Relaxed structures from a DFT study of a Si dangling bond (backed by two Si and one O) near the interface of Al2O3 on Si(001)

They can include metastable forms and reference structures, such as a clean host or a free molecule. Learned potentials proposed many of the starting structures, and made any amorphous part.

A reaction's end (Al54H5O93Si104, net moment 1 μB), relaxed in r2SCAN:
256
Lattice="10.8885 0 0 0 10.8885 0 0.0498 0.3116 31.9149" pbc="T T T"
O 1.342 4.268 0.094
O 4.001 7.062 0.116
Si 8.345 2.576 0.547
Si 5.098 5.91 0.522
Si 6 10.402 0.485
Si 0.143 5.337 0.555
Si 7.725 8.737 0.643
Si 10.672 0.445 0.685
Si 2.458 3.201 0.7
Si 3.012 8.223 0.723
Si 6.844 1.321 1.831
Si 1.343 6.961 1.825
Si 9.506 4.168 1.893
Si 4.087 4.308 1.932
Si 6.774 6.966 1.852
Si 9.474 9.691 1.88
Si 1.385 1.548 1.982
Si 4.285 9.669 1.987
Si 5.484 2.819 3.137
Si 2.817 0.148 3.229
Si 8.16 5.587 3.184
Si 0.007 8.318 3.188
Si 8.181 0.127 3.344
Si 10.849 2.859 3.334
Si 2.685 5.631 3.287
Si 5.511 8.267 3.374
Si 6.811 4.205 4.547
Si 4.13 1.528 4.596
Si 1.359 4.239 4.64
Si 9.53 6.953 4.569
Si 1.392 9.675 4.557
Si 9.526 1.495 4.689
Si 4.073 6.944 4.662
Si 6.855 9.636 4.707
Si 0.044 0.126 5.968
Si 5.465 0.153 5.99
Si 2.745 2.867 5.965
Si 8.155 2.884 5.984
Si 5.457 5.554 5.951
Si 10.889 5.608 5.972
Si 2.722 8.327 5.977
Si 8.219 8.279 6.019
Si 1.39 1.494 7.335
Si 4.104 4.219 7.328
Si 9.535 4.238 7.337
Si 6.82 6.913 7.336
Si 1.374 6.961 7.343
Si 4.089 9.674 7.341
Si 9.584 9.663 7.344
Si 6.821 1.513 7.361
Si 2.734 0.133 8.709
Si 8.213 0.14 8.693
Si 5.453 2.878 8.703
Si 10.899 2.857 8.687
Si 2.753 5.586 8.684
Si 8.186 5.582 8.713
Si 0.034 8.32 8.715
Si 5.461 8.298 8.687
Si 4.099 1.502 10.04
Si 1.38 4.224 10.033
Si 6.846 9.659 10.04
Si 9.553 1.499 10.089
Si 6.829 4.22 10.071
Si 4.115 6.932 10.069
Si 9.546 6.974 10.053
Si 1.377 9.668 10.097
Si 5.503 0.17 11.368
Si 2.724 2.841 11.388
Si 8.16 2.849 11.444
Si 0.024 5.607 11.374
Si 5.518 5.604 11.444
Si 2.744 8.285 11.425
Si 8.193 8.313 11.441
Si 10.9 0.132 11.478
Si 4.144 4.167 12.696
Si 9.523 4.282 12.715
Si 4.167 9.678 12.678
Si 1.388 1.511 12.813
Si 6.815 1.473 12.842
Si 1.364 6.925 12.788
Si 6.887 6.957 12.859
Si 9.504 9.672 12.857
Si 2.807 5.511 14.012
Si 10.829 2.934 14.063
Si 5.513 8.415 14.108
Si 2.839 10.982 14.066
Si 5.433 2.853 14.17
Si 8.257 5.563 14.236
Si 10.862 8.268 14.175
Si 8.136 11.026 14.284
Si 4.134 6.964 15.264
Si 1.43 4.183 15.371
Si 1.42 9.668 15.378
Si 9.486 1.65 15.527
Si 6.81 4.186 15.543
Si 4.088 1.46 15.565
Si 9.584 6.931 15.695
Si 6.752 9.671 15.727
Si 0.446 0.599 16.427
Si 2.151 2.275 16.577
Si 2.661 8.132 16.623
Si 5.67 5.895 16.652
Si 0.509 5.797 16.767
Si 7.944 2.723 17.047
Si 7.96 8.088 17.038
Si 5.582 0.423 17.104
O 1.562 7.011 17.175
O 6.838 6.89 17.301
O 6.958 1.376 17.517
H 4.869 5.357 17.768
O 3.597 8.714 17.793
H 0.132 0.311 17.855
O 2.206 2.35 18.24
O 0.428 5.027 18.212
O 8.511 8.745 18.402
O 8.284 3.348 18.474
O 5.187 0.369 18.742
Al 1.622 0.85 19.29
Al 1.077 3.625 19.251
O 1.518 10.025 19.273
Al 7.027 0.884 19.414
Al 3.749 8.268 19.453
O 8.789 0.61 19.604
O 2.521 4.673 19.579
O 5.452 7.625 19.587
O 0.351 2.052 19.68
Al 1.181 6.048 19.748
O 5.442 4.7 19.823
O 7.94 5.619 19.857
Al 8.657 9.635 19.936
Al 6.277 6.164 20.018
O 2.268 7.473 20.003
Al 7.637 3.782 20.147
O 10.709 7.206 20.089
O 6.591 2.295 20.32
O 6.916 10.164 20.324
Al 4.441 0.2 20.429
Al 0.876 8.781 20.352
O 2.897 1.044 20.519
Al 9.841 1.603 20.629
Al 3.923 4.429 20.567
O 0.308 4.678 20.584
Al 9.14 6.634 20.701
O 4.295 9.391 20.712
O 10.19 9.631 20.799
Al 6.04 8.703 20.979
O 8.102 8.111 21.087
O 9.083 3.136 21.161
O 4.149 3.035 21.619
O 6.121 6.632 21.773
O 5.24 0.731 21.93
O 10.636 0.935 22.04
O 3.426 5.496 21.999
Al 2.831 1.909 22.064
Al 5.864 2.503 22.065
O 6.945 4.062 22.052
Al 10.458 4.438 22.149
O 1.401 9.216 22.107
O 9.104 5.691 22.23
O 1.545 3.118 22.386
Al 10.665 10.039 22.511
Al 4.67 6.47 22.745
O 6.24 9.139 22.743
O 7.383 1.673 22.909
Al 8.233 8.449 22.888
Al 6.69 10.932 22.905
Al 8.345 3.121 22.971
Al 2.193 4.649 22.979
O 0.739 5.61 23.06
Al 7.244 5.579 23.096
O 10.021 8.306 23.176
O 8.38 10.224 23.241
O 2.202 0.894 23.34
O 4.002 7.967 23.259
O 10.09 3.168 23.448
Al 2.45 8.778 23.407
Al 0.449 1.805 23.517
O 5.303 2.74 23.955
O 5.508 5.574 23.979
Al 0.04 6.997 23.952
O 7.68 7.15 23.952
O 10.778 10.825 24.24
O 7.975 4.351 24.306
Al 5.007 9.182 24.273
O 3.004 4.147 24.441
O 5.763 10.832 24.501
O 1.488 7.852 24.575
Al 4.769 4.212 24.704
O 3.232 9.763 24.723
Al 9.161 10.494 24.829
Al 2.185 0.451 25.096
Al 5.111 1.432 25.083
O 1.07 2.057 25.306
O 10.279 6.162 25.363
Al 8.896 5.064 25.591
Al 7.426 7.683 25.64
O 5.736 8.289 25.636
O 3.484 1.588 25.701
O 8.58 9.054 25.686
Al 2.347 3.157 25.87
O 8.588 0.623 26.173
Al 2.03 8.451 26.196
O 7.74 6.099 26.434
O 1.476 10.234 26.444
O 5.919 2.038 26.545
O 4.511 4.344 26.482
O 1.865 4.896 26.597
O 3.495 7.438 26.743
O 9.893 4.234 26.821
Al 0.294 5.758 26.932
Al 3.419 5.708 27.06
Al 7.39 1.384 27.168
O 0.831 7.531 27.183
Al 8.261 9.762 27.348
Al 5.208 8.11 27.4
Al 4.752 2.857 27.668
O 7.281 8.296 27.666
Al 0.453 10.89 27.748
O 2.774 2.877 27.763
O 9.971 9.747 27.936
Al 9.697 2.994 28.01
O 7.988 2.654 28.182
O 5.679 6.547 28.246
Al 7.636 6.594 28.157
O 7.089 10.893 28.2
O 10.654 1.546 28.349
O 4.708 9.425 28.361
O 9.461 6.892 28.503
Al 10.658 8.151 28.467
O 4.492 1.346 28.745
O 0.531 5.246 28.702
Al 1.932 4.209 28.836
O 3.34 5.3 28.841
O 5.617 3.784 28.949
Al 2.77 1.55 29.04
O 1.826 10.964 28.955
Al 5.496 10.745 29.093
O 7.976 5.234 29.284
Al 5.024 5.41 29.405
Al 7.298 3.647 29.525
Al 9.823 5.429 29.622
O 9.919 3.533 29.7
O 1.683 2.744 29.925
O 0.544 8.603 29.888
Al 10.883 2.106 30.192
Al 1.394 9.954 30.38
O 5.722 10.878 30.823
O 0.405 0.454 31.042
H 3.533 0.806 31.047
O 5.554 5.58 31.02
O 7.523 3.163 31.149
H 3.222 1.471 31.242
O 10.227 6.061 31.182
H 8.191 8.666 31.174
O 2.602 9.571 31.499
O 9.773 1.995 31.891

A reaction's end (Al54H5O93Si104, net moment 1 μB), relaxed in r2SCAN:
256
Lattice="10.8885 0 0 0 10.8885 0 0.0498 0.3116 31.9149" pbc="T T T"
O 1.398 4.301 0.057
O 4.027 7.107 0.123
H 4.317 1.191 0.171
Si 5.361 0.149 0.406
Si 8.361 2.583 0.548
Si 0.183 5.339 0.538
Si 5.1 5.933 0.531
Si 7.989 8.544 0.598
Si 10.709 0.456 0.673
Si 2.549 3.264 0.654
Si 3.026 8.267 0.717
Si 6.849 1.356 1.843
Si 1.362 6.985 1.811
Si 6.811 6.967 1.826
Si 1.46 1.575 1.917
Si 9.542 4.175 1.88
Si 9.527 9.707 1.881
Si 4.106 4.355 1.983
Si 4.276 9.693 2.018
Si 2.818 0.169 3.25
Si 5.518 2.861 3.166
Si 8.191 5.589 3.182
Si 0.047 8.336 3.202
Si 8.189 0.129 3.318
Si 0.018 2.866 3.296
Si 2.703 5.678 3.302
Si 5.563 8.298 3.34
Si 9.562 1.504 4.649
Si 4.15 1.553 4.598
Si 6.846 4.229 4.568
Si 1.381 4.261 4.634
Si 4.116 6.985 4.648
Si 9.553 6.969 4.564
Si 1.411 9.697 4.581
Si 6.882 9.654 4.704
Si 0.053 0.145 5.97
Si 5.487 0.171 5.985
Si 2.765 2.891 5.965
Si 8.2 2.891 5.972
Si 0.02 5.622 5.969
Si 5.482 5.584 5.951
Si 8.242 8.294 6.015
Si 2.761 8.351 5.979
Si 1.407 1.514 7.331
Si 4.128 4.243 7.324
Si 9.561 4.251 7.337
Si 6.843 6.935 7.34
Si 1.404 6.976 7.333
Si 4.118 9.696 7.347
Si 9.601 9.679 7.346
Si 6.853 1.527 7.35
Si 2.752 0.152 8.706
Si 8.231 0.153 8.695
Si 0.033 2.873 8.69
Si 5.479 2.895 8.691
Si 2.775 5.602 8.683
Si 8.207 5.595 8.71
Si 0.059 8.333 8.707
Si 5.485 8.317 8.692
Si 4.122 1.521 10.033
Si 1.403 4.24 10.034
Si 9.569 6.987 10.048
Si 6.867 9.675 10.046
Si 9.571 1.512 10.089
Si 6.849 4.234 10.068
Si 4.135 6.948 10.069
Si 1.397 9.682 10.093
Si 5.519 0.185 11.367
Si 2.746 2.855 11.386
Si 8.176 2.861 11.443
Si 0.043 5.62 11.373
Si 5.535 5.615 11.442
Si 2.761 8.299 11.424
Si 8.214 8.323 11.44
Si 0.029 0.143 11.476
Si 4.162 4.18 12.697
Si 9.539 4.294 12.713
Si 4.183 9.691 12.677
Si 1.405 1.523 12.81
Si 6.83 1.486 12.841
Si 1.38 6.937 12.787
Si 6.905 6.967 12.857
Si 9.522 9.683 12.856
Si 2.821 5.521 14.012
Si 10.843 2.943 14.061
Si 5.528 8.423 14.104
Si 2.853 10.992 14.065
Si 5.448 2.863 14.172
Si 8.271 5.571 14.235
Si 10.877 8.277 14.175
Si 8.149 0.147 14.281
Si 4.148 6.974 15.264
Si 1.443 4.191 15.37
Si 1.435 9.675 15.377
Si 9.497 1.659 15.527
Si 6.824 4.194 15.546
Si 4.099 1.471 15.565
Si 9.597 6.94 15.694
Si 6.765 9.679 15.724
Si 0.458 0.605 16.422
Si 2.159 2.282 16.577
Si 2.672 8.138 16.623
Si 5.682 5.903 16.653
Si 0.52 5.803 16.766
Si 7.971 8.095 17.035
Si 5.589 0.426 17.101
Si 7.952 2.725 17.05
O 1.574 7.016 17.17
O 6.847 6.901 17.3
O 6.963 1.379 17.517
H 4.882 5.365 17.771
O 3.601 8.717 17.8
H 0.145 0.318 17.851
O 2.2 2.351 18.241
O 0.437 5.032 18.211
O 8.519 8.747 18.403
O 8.288 3.343 18.481
O 5.191 0.368 18.739
Al 1.618 0.846 19.288
Al 1.071 3.62 19.252
O 1.508 10.021 19.28
Al 7.026 0.88 19.413
Al 3.743 8.261 19.458
O 8.787 0.605 19.606
O 2.514 4.664 19.594
O 5.444 7.612 19.599
O 0.349 2.046 19.688
O 5.435 4.688 19.829
Al 1.175 6.042 19.755
O 7.933 5.61 19.862
Al 8.653 9.631 19.939
Al 6.27 6.152 20.031
O 2.261 7.467 20.006
O 10.703 7.2 20.095
Al 7.633 3.772 20.152
O 6.586 2.286 20.323
O 6.912 10.159 20.323
Al 0.868 8.775 20.356
Al 4.442 11.086 20.427
O 2.897 1.042 20.514
Al 9.837 1.595 20.633
Al 3.918 4.418 20.577
O 0.292 4.671 20.581
Al 9.134 6.626 20.705
O 4.292 9.39 20.71
O 10.182 9.624 20.807
Al 6.035 8.701 20.979
O 8.092 8.103 21.09
O 9.078 3.128 21.166
O 4.145 3.026 21.635
O 6.119 6.612 21.785
O 5.234 0.722 21.935
O 10.621 0.925 22.049
O 3.421 5.486 22.006
Al 2.822 1.898 22.065
Al 5.86 2.49 22.074
O 6.938 4.049 22.058
Al 10.45 4.429 22.149
O 1.391 9.203 22.112
O 9.097 5.684 22.235
O 1.538 3.109 22.385
Al 10.656 10.027 22.52
O 6.232 9.128 22.744
Al 4.667 6.456 22.754
O 7.378 1.66 22.912
Al 8.221 8.437 22.892
Al 6.681 10.922 22.916
Al 8.338 3.11 22.975
Al 2.189 4.637 22.984
O 0.734 5.597 23.059
Al 7.236 5.567 23.1
O 10.011 8.295 23.18
O 2.183 0.882 23.335
O 3.997 7.953 23.262
O 8.367 10.209 23.256
Al 2.442 8.756 23.408
Al 0.439 1.802 23.515
O 10.083 3.163 23.45
O 5.306 2.72 23.98
O 5.501 5.56 23.989
Al 10.917 6.982 23.951
O 7.67 7.139 23.959
O 7.965 4.339 24.31
Al 4.995 9.168 24.278
O 10.768 10.808 24.25
O 3.004 4.128 24.443
O 5.751 10.816 24.508
O 1.48 7.829 24.575
Al 4.769 4.196 24.718
O 3.217 9.747 24.721
Al 9.15 10.474 24.843
Al 2.155 0.427 25.087
Al 5.086 1.408 25.099
O 1.051 2.047 25.304
O 10.271 6.148 25.362
Al 8.885 5.054 25.592
Al 7.412 7.669 25.647
O 5.723 8.278 25.645
O 3.454 1.556 25.696
O 8.57 9.035 25.704
Al 2.339 3.137 25.861
O 8.569 0.602 26.187
Al 2.017 8.427 26.198
O 7.73 6.086 26.441
O 1.451 10.208 26.437
O 4.514 4.327 26.495
O 5.873 1.985 26.587
O 1.863 4.876 26.596
O 9.885 4.217 26.812
O 3.484 7.422 26.754
Al 0.29 5.735 26.926
Al 3.417 5.689 27.07
Al 7.365 1.352 27.185
O 0.821 7.508 27.186
Al 5.197 8.1 27.415
Al 8.246 9.738 27.37
Al 4.743 2.844 27.706
O 2.781 2.859 27.747
O 7.26 8.277 27.68
Al 0.423 10.858 27.738
Al 9.677 2.97 27.988
O 9.957 9.712 27.958
O 7.965 2.647 28.167
Al 7.623 6.578 28.165
O 7.08 10.871 28.23
O 10.616 1.511 28.329
O 5.66 6.528 28.255
O 4.699 9.417 28.377
O 9.45 6.876 28.512
Al 10.659 8.12 28.483
O 0.521 5.223 28.697
O 4.462 1.33 28.847
Al 1.917 4.185 28.843
O 3.329 5.269 28.849
O 1.806 10.933 28.933
Al 2.725 1.526 28.98
O 5.614 3.769 28.97
Al 5.494 10.713 29.151
O 7.963 5.224 29.295
Al 5.011 5.394 29.422
Al 7.301 3.632 29.527
Al 9.815 5.406 29.619
O 9.895 3.509 29.679
O 1.636 2.689 29.878
O 0.571 8.566 29.895
Al 10.846 2.072 30.172
Al 1.399 9.936 30.373
O 5.844 10.752 30.872
O 0.388 0.427 31.021
O 5.53 5.574 31.036
H 8.46 8.488 31.133
O 7.53 3.152 31.151
O 10.245 6.038 31.171
H 3.388 3.115 31.407
O 2.633 9.628 31.489
O 9.786 1.992 31.884

A reaction's end (Al54H5O93Si104, net moment 1 μB), relaxed in HSE06:
256
Lattice="10.8885 0 0 0 10.8885 0 0.0498 0.3116 31.9149" pbc="T T T"
O 1.334 4.26 0.136
O 3.987 7.066 0.139
Si 5.086 5.916 0.53
Si 5.993 10.402 0.504
Si 8.344 2.579 0.555
Si 0.137 5.332 0.571
Si 10.665 0.459 0.691
Si 2.451 3.198 0.732
Si 2.997 8.223 0.743
Si 7.717 8.745 0.675
Si 6.841 1.325 1.84
Si 1.335 6.959 1.844
Si 9.496 4.17 1.909
Si 4.085 4.314 1.948
Si 6.761 6.971 1.868
Si 9.47 9.704 1.897
Si 1.374 1.548 2.008
Si 4.277 9.669 2.001
Si 5.483 2.823 3.147
Si 2.813 0.151 3.245
Si 8.151 5.592 3.196
Si 10.89 8.324 3.2
Si 2.683 5.636 3.301
Si 8.177 0.136 3.356
Si 10.841 2.866 3.35
Si 5.504 8.272 3.388
Si 4.128 1.534 4.605
Si 6.807 4.208 4.558
Si 9.525 6.959 4.577
Si 1.389 9.677 4.569
Si 9.521 1.502 4.704
Si 1.357 4.243 4.651
Si 4.069 6.95 4.675
Si 6.853 9.643 4.715
Si 0.043 0.132 5.974
Si 5.465 0.16 5.996
Si 2.745 2.873 5.973
Si 8.152 2.892 5.995
Si 5.456 5.56 5.958
Si 10.887 5.616 5.978
Si 2.719 8.332 5.988
Si 8.217 8.286 6.025
Si 1.39 1.499 7.339
Si 4.104 4.225 7.333
Si 9.535 4.245 7.342
Si 6.82 6.919 7.34
Si 4.09 9.681 7.346
Si 9.584 9.669 7.349
Si 6.82 1.518 7.368
Si 1.373 6.966 7.35
Si 2.735 0.14 8.712
Si 8.216 0.147 8.695
Si 0.013 2.864 8.688
Si 5.453 2.885 8.707
Si 2.755 5.593 8.686
Si 8.188 5.591 8.716
Si 0.035 8.328 8.718
Si 5.463 8.306 8.689
Si 4.101 1.508 10.041
Si 1.385 4.23 10.033
Si 6.851 9.665 10.039
Si 9.556 1.506 10.089
Si 6.831 4.228 10.07
Si 4.119 6.939 10.069
Si 9.549 6.981 10.053
Si 1.38 9.675 10.097
Si 5.51 0.177 11.363
Si 2.728 2.848 11.388
Si 8.164 2.858 11.439
Si 0.031 5.615 11.369
Si 5.522 5.613 11.441
Si 2.749 8.294 11.422
Si 8.197 8.32 11.439
Si 0.018 0.141 11.476
Si 4.15 4.176 12.691
Si 9.53 4.29 12.705
Si 4.175 9.685 12.672
Si 1.393 1.518 12.813
Si 6.819 1.483 12.834
Si 1.371 6.931 12.781
Si 9.511 9.68 12.85
Si 6.893 6.964 12.854
Si 2.813 5.519 14.005
Si 10.832 2.942 14.055
Si 5.521 8.422 14.101
Si 2.852 10.993 14.059
Si 5.442 2.865 14.162
Si 8.269 5.572 14.224
Si 10.871 8.275 14.164
Si 8.143 0.147 14.269
Si 4.147 6.966 15.258
Si 1.432 4.191 15.359
Si 1.437 9.67 15.361
Si 9.493 1.655 15.514
Si 6.827 4.194 15.53
Si 4.098 1.474 15.555
Si 9.594 6.94 15.682
Si 6.764 9.684 15.71
Si 0.463 0.606 16.398
Si 2.153 2.284 16.559
Si 5.693 5.904 16.642
Si 2.671 8.132 16.612
Si 0.516 5.804 16.758
Si 7.955 2.727 17.037
Si 7.974 8.104 17.021
Si 5.6 0.436 17.087
O 1.565 7.019 17.145
O 6.85 6.913 17.275
O 6.973 1.381 17.502
H 0.153 0.318 17.827
H 4.915 5.356 17.768
O 3.592 8.704 17.794
O 2.184 2.356 18.221
O 0.444 5.042 18.206
O 8.521 8.758 18.385
O 8.289 3.345 18.465
O 5.204 0.38 18.722
Al 1.071 3.626 19.247
Al 1.618 0.854 19.282
O 1.496 10.034 19.283
Al 7.036 0.888 19.403
Al 3.738 8.263 19.452
O 8.793 0.606 19.604
O 2.507 4.667 19.604
O 5.436 7.606 19.617
O 0.352 2.052 19.682
O 5.415 4.702 19.829
Al 1.168 6.044 19.753
O 7.927 5.607 19.861
Al 8.655 9.63 19.927
O 2.253 7.473 19.998
Al 7.65 3.771 20.141
Al 6.266 6.148 20.051
O 10.699 7.201 20.093
O 6.593 2.296 20.309
O 6.919 10.163 20.305
Al 4.452 0.214 20.405
Al 0.865 8.779 20.353
O 2.907 1.055 20.498
Al 9.844 1.595 20.628
Al 3.91 4.425 20.585
O 0.287 4.673 20.575
Al 9.131 6.625 20.702
O 4.295 9.408 20.683
O 10.177 9.62 20.806
Al 6.032 8.721 20.962
O 8.089 8.102 21.079
O 9.081 3.124 21.157
O 4.147 3.028 21.629
O 6.128 6.601 21.797
O 5.246 0.73 21.911
O 10.634 0.923 22.037
O 3.424 5.488 22.02
Al 2.827 1.9 22.056
Al 5.867 2.498 22.059
O 6.947 4.05 22.052
Al 10.455 4.433 22.147
O 1.389 9.201 22.111
O 9.101 5.684 22.228
O 1.549 3.111 22.387
Al 10.657 10.03 22.514
O 6.229 9.136 22.727
Al 4.674 6.461 22.76
O 7.378 1.667 22.905
Al 8.224 8.439 22.88
Al 6.683 10.928 22.898
Al 8.343 3.115 22.962
Al 2.188 4.638 22.989
O 0.735 5.6 23.057
Al 7.241 5.569 23.097
O 10.012 8.298 23.181
O 8.365 10.211 23.241
O 2.193 0.881 23.328
O 3.999 7.963 23.254
O 10.089 3.157 23.434
Al 2.443 8.765 23.406
Al 0.449 1.794 23.509
Al 10.924 6.989 23.949
O 5.304 2.733 23.959
O 5.504 5.563 23.994
O 7.673 7.146 23.951
O 10.762 10.821 24.237
O 7.984 4.347 24.302
Al 4.999 9.175 24.267
O 2.995 4.148 24.458
O 5.748 10.825 24.485
O 1.485 7.839 24.573
Al 4.764 4.2 24.707
O 3.221 9.75 24.716
Al 9.15 10.478 24.826
Al 2.179 0.44 25.086
Al 5.111 1.424 25.081
O 1.076 2.045 25.297
O 10.292 6.146 25.363
Al 8.901 5.06 25.587
Al 7.421 7.679 25.638
O 5.732 8.29 25.634
O 3.482 1.572 25.683
O 8.579 9.04 25.683
Al 2.36 3.13 25.87
O 8.563 0.592 26.177
Al 2.028 8.441 26.193
O 7.75 6.098 26.429
O 1.478 10.226 26.446
O 4.516 4.332 26.484
O 5.913 2.017 26.552
O 1.87 4.865 26.643
O 3.494 7.428 26.743
O 9.89 4.227 26.82
Al 0.291 5.749 26.938
Al 3.434 5.699 27.065
Al 7.383 1.367 27.181
O 0.83 7.521 27.182
Al 8.26 9.759 27.338
Al 5.215 8.106 27.403
Al 4.761 2.85 27.679
O 7.28 8.288 27.655
O 2.798 2.853 27.753
Al 0.457 10.882 27.754
O 9.971 9.743 27.922
Al 9.695 2.991 28.011
O 7.988 2.644 28.181
O 5.684 6.539 28.243
Al 7.642 6.589 28.151
O 7.093 10.881 28.217
O 10.656 1.543 28.344
O 4.724 9.413 28.374
O 9.461 6.893 28.512
Al 10.656 8.15 28.46
O 0.525 5.242 28.703
O 4.5 1.339 28.761
Al 1.933 4.207 28.779
O 3.351 5.285 28.837
Al 2.778 1.551 29.046
O 5.629 3.78 28.955
O 1.826 10.971 28.963
Al 5.501 10.734 29.111
O 7.983 5.231 29.279
Al 5.031 5.404 29.407
Al 7.312 3.643 29.529
Al 9.828 5.427 29.626
O 9.915 3.525 29.697
O 1.686 2.758 29.899
O 0.54 8.629 29.87
Al 10.897 2.11 30.182
Al 1.39 9.965 30.389
O 5.715 10.871 30.842
H 3.537 0.831 31.034
O 5.536 5.594 31.025
O 0.406 0.472 31.051
H 3.194 1.481 31.234
O 7.529 3.174 31.158
O 10.235 6.046 31.189
H 8.191 8.673 31.211
O 2.573 9.57 31.526
O 9.771 2.005 31.904
